Relaxed structures: amorphous In85Hf15 oxide

A learned potential made each cell by melting and quenching, and DFT then relaxed it at 0 K.

A cell of the glass, with its volume free (Hf6In34O63), relaxed in r2SCAN+rVV10:
103
Lattice="11.069 0 0 0 11.069 0 0 0 11.069" pbc="T T T"
O 9.707 9.2 0.047
O 2.292 1.335 0.079
In 0.491 2.527 0.302
O 4.65 8.256 0.258
In 7.732 9.734 0.269
In 5.949 6.334 0.382
In 2.614 7.979 0.379
O 1.549 9.895 0.527
O 8.128 0.723 0.59
In 3.676 3.377 0.623
O 1.574 4.337 0.705
O 5.383 2.146 0.802
O 0.741 7.181 0.958
O 7.605 5.19 1.113
O 9.754 3.098 1.222
O 4.408 5.21 1.237
In 10.861 9.019 1.73
O 4.01 10.608 1.871
Hf 2.176 0.362 1.977
O 0.244 1.095 1.988
Hf 9.188 1.421 2.181
In 5.603 0.767 2.346
O 3.022 2.286 2.316
O 6.791 9.933 2.286
In 1.047 5.641 2.406
In 5 8.794 2.364
O 6.191 7.012 2.486
O 3.231 7.571 2.556
In 8.189 6.093 2.846
O 9.385 7.91 2.791
O 9.582 10.594 2.916
O 7.36 1.748 3.075
In 4.474 5.848 3.233
O 1.15 9.814 3.153
O 10.197 5.258 3.255
O 2.611 4.887 3.709
In 8.166 9.35 3.924
O 9.877 1.842 4.14
O 2.027 0.847 4.16
Hf 3.087 2.865 4.195
O 4.951 3.956 4.157
Hf 0.02 0.167 4.35
O 4.888 1.366 4.285
O 1.084 6.956 4.306
In 2.414 8.518 4.306
O 7.776 4.359 4.402
O 4.335 9.478 4.392
Hf 6.476 2.72 4.556
In 9.994 3.8 4.83
O 8.019 7.195 4.827
In 10.158 7.272 4.802
O 1.125 3.383 5.007
O 5.138 6.823 5.077
O 10.135 9.401 5.202
O 7.166 9.994 5.631
In 3.515 0.043 5.658
In 6.718 5.707 5.672
In 1.707 5.391 5.783
O 10.599 5.596 5.991
In 5.521 8.702 5.961
O 3.245 2.101 6.143
O 2.142 9.519 6.127
O 0.004 0.543 6.338
O 7.061 2.339 6.389
In 1.048 2.293 6.846
O 2.923 6.768 6.783
O 5.072 4.478 7.027
O 10.086 3.179 7.058
In 6.676 0.428 7.215
In 9.883 9.993 7.215
O 4.898 10.433 7.154
O 7.914 5.344 7.339
O 1.862 4.175 7.601
In 10.059 5.161 7.942
O 5.572 7.782 7.913
In 1.969 8.258 7.878
O 8.558 0.302 8.046
O 9.021 8.239 7.977
In 3.709 2.757 8.072
In 6.698 3.773 8.14
In 4.293 5.97 8.287
O 2.166 1.291 8.383
O 5.606 1.965 8.603
O 0.49 6.629 8.575
In 9.62 1.945 8.683
In 7.464 7.029 8.701
O 0.386 9.537 8.657
O 2.987 9.563 9.253
In 5.008 9.221 9.433
O 6.069 5.492 9.471
O 8.027 2.999 9.611
O 2.88 6.813 9.649
O 10.789 3.862 9.697
O 3.528 4.024 9.694
In 1.614 5.061 9.651
O 9.15 6.069 9.684
In 10.299 7.911 9.665
Hf 1.558 11.015 9.741
O 6.426 10.599 9.857
O 10.881 1.003 9.973
In 6.63 1.532 10.404
O 7.064 7.947 10.529
In 8.985 4.424 10.93

A cell of the glass, with its volume free (Hf6In34O63), relaxed in r2SCAN+rVV10:
103
Lattice="11.0403 0 0 0 11.0403 0 0 0 11.0403" pbc="T T T"
O 8.505 10.453 0.075
In 3.03 3.407 0.27
In 10.161 9.005 0.349
O 5.535 10.359 0.331
O 7.791 1.931 0.454
In 0.547 5.467 0.466
O 5.539 7.389 0.534
In 7.376 6.491 0.999
O 0.239 7.357 1.082
In 9.696 2.523 1.25
In 6.423 3.399 1.328
O 3.058 8.086 1.319
In 1.509 0.725 1.357
In 6.941 0.242 1.511
Hf 4.083 6.285 1.459
O 2.371 5.126 1.601
O 10.886 4.117 1.988
O 2.664 2.496 2.237
O 3.104 0.019 2.349
O 10.748 1.078 2.312
O 5.556 5.157 2.276
O 5.753 1.959 2.657
O 8.246 3.171 2.715
O 10.129 9.02 2.728
In 3.941 9.222 2.83
O 8.095 6.004 2.887
In 0.839 7.628 3.012
O 7.861 0.396 3.356
In 1.786 4.057 3.442
O 4.423 7.179 3.386
O 6.853 8.216 3.617
Hf 3.967 1.388 3.698
In 9.586 4.538 3.672
O 5.15 10.627 3.704
In 9.845 10.83 3.702
Hf 6.224 6.217 4.012
In 8.82 7.761 4.14
O 2.151 8.866 4.053
O 1.907 6.106 4.217
O 10.398 6.484 4.178
Hf 7.187 2.31 4.337
O 6.399 4.197 4.654
O 3.281 3.227 4.765
In 6.798 10.047 4.826
O 0.286 3.936 4.891
O 2.761 0.639 5.242
O 5.401 1.797 5.279
O 8.805 3.291 5.338
In 3.234 7.255 5.318
O 8.815 9.521 5.278
O 10.867 0.395 5.378
O 4.988 6.226 5.711
O 7.666 6.45 5.653
In 1.465 10.088 5.663
O 7.785 0.982 5.945
In 0.407 5.841 5.899
In 4.77 4.131 6.04
O 0.178 8.362 6.344
O 5.741 9.191 6.351
In 9.839 1.739 6.579
In 2.55 2.116 6.685
O 2.952 8.793 6.679
In 8.134 4.613 6.854
O 2.006 6.308 7.136
In 6.222 1.481 7.262
In 6.332 7.358 7.323
In 9.652 9.443 7.256
O 6.248 3.562 7.539
O 10.135 5.366 7.48
O 3.329 3.817 7.578
In 4.306 9.967 7.654
O 4.212 1.047 7.834
O 0.724 2.203 7.782
O 1.323 10.491 7.795
O 8.908 2.853 8.154
In 1.407 8.298 8.17
O 8.059 8.489 8.158
O 9.874 0.207 8.33
O 4.844 6.017 8.263
O 7.475 5.845 8.433
Hf 3 5.52 8.746
In 10.731 3.772 8.938
O 6.668 0.449 9.029
O 5.428 8.64 8.957
In 9.238 6.757 9.1
O 10.611 8.362 9.202
Hf 0.824 0.584 9.322
In 5.94 4.642 9.406
O 2.546 7.331 9.598
O 3.27 10.251 9.575
In 8.559 1.223 9.658
O 1.583 4.412 9.909
In 7.121 9.363 9.918
In 4.537 0.805 10.078
O 10.51 2.046 10.348
O 9.953 5.172 10.295
O 2.317 1.563 10.516
In 4.007 8.577 10.532
O 4.095 5.167 10.651
O 5.015 2.702 10.769
O 8.42 7.789 10.873
O 7.212 4.714 11.016
O 0.559 10.481 10.966

A cell of the glass, with its volume free (Hf6In34O63), relaxed in r2SCAN+rVV10:
103
Lattice="11.1183 0 0 0 11.1183 0 0 0 11.1183" pbc="T T T"
O 5.018 10.658 0.116
In 8.541 1.548 0.179
O 9.74 7.813 0.299
In 11.027 3.863 0.442
O 7.586 9.334 0.524
O 2.217 3.908 0.695
In 7.805 5.023 0.685
O 9.909 11.059 0.785
O 9.034 3.314 1.102
O 2.428 0.062 1.425
In 3.159 5.528 1.39
O 6.904 1.039 1.478
Hf 0.246 7.065 1.495
O 0.467 9.145 1.522
Hf 9.328 9.288 1.748
Hf 6.162 10.186 1.668
Hf 2.786 2.235 1.889
In 2.747 8.942 1.926
O 0.577 2.347 2.018
O 10.894 5.168 2.177
In 0.583 0.209 2.315
O 4.887 5.367 2.415
O 7.547 6.26 2.374
O 2.076 6.973 2.351
O 4.873 8.727 2.413
O 4.65 2.59 2.555
O 7.724 9.531 3.01
O 10.125 7.751 3.051
In 6.477 1.926 3.332
In 5.704 7.013 3.278
O 2.39 3.852 3.35
O 10.308 10.425 3.518
O 2.475 1.084 3.706
Hf 0.414 3.931 3.68
O 5.582 11.081 3.659
O 2.119 9.468 3.795
In 4.434 4.188 4.131
In 8.706 6.594 4.061
O 8.278 1.767 4.382
In 3.692 10.572 4.501
In 0.296 8.818 4.596
O 6.489 3.65 4.681
O 9.47 4.724 4.718
O 0.08 2.283 4.768
In 6.849 9.828 4.923
O 4.397 6.217 5.042
O 6.96 7.505 4.956
In 9.856 0.579 5.143
O 1.113 5.213 5.182
In 2.086 1.922 5.563
Hf 8.225 3.316 5.718
O 9.899 7.547 5.672
O 3.854 3.044 5.763
O 5.001 9.221 5.812
In 2.583 6.414 6.112
O 8.412 10.301 6.114
O 1.543 8.15 6.158
O 11.081 10.311 6.239
O 2.98 0.079 6.373
In 10.685 5.778 6.419
O 6.203 0.659 6.652
In 5.547 7.226 6.662
O 9.322 1.787 6.792
In 5.206 2.597 7.208
In 9.587 8.98 7.239
O 9.474 4.363 7.308
O 1.352 2.415 7.377
O 7.17 3.132 7.504
In 1.618 9.857 7.472
In 4.835 10.527 7.567
O 6.284 5.593 7.715
O 3.73 6.737 7.819
In 7.909 0.732 7.959
O 0.802 6.043 8.071
In 10.62 2.773 8.178
O 8.876 7.262 8.373
O 5.871 8.629 8.536
In 8.093 5.235 8.64
O 3.319 9.649 8.64
O 4.439 1.252 8.683
O 3.725 3.896 8.692
O 0.096 8.932 8.787
O 8.71 10.024 8.899
In 2.493 2.154 9.108
O 1.387 0.261 9.368
In 2.141 5.163 9.423
O 9.793 1.469 9.549
In 5.312 5.013 9.547
In 4.075 7.93 9.536
In 10.624 6.975 9.58
O 0.801 3.478 9.698
O 7.153 1.043 9.833
In 7.576 8.367 9.802
In 10.582 10.651 9.897
O 9.464 5.107 10.239
O 6.907 6.363 10.336
O 3.796 6.065 10.534
In 3.019 10.715 10.561
In 5.462 1.69 10.729
O 6.316 3.692 10.81
O 0.93 6.188 10.903
O 3.41 1.806 11.032
O 2.898 8.667 11.047
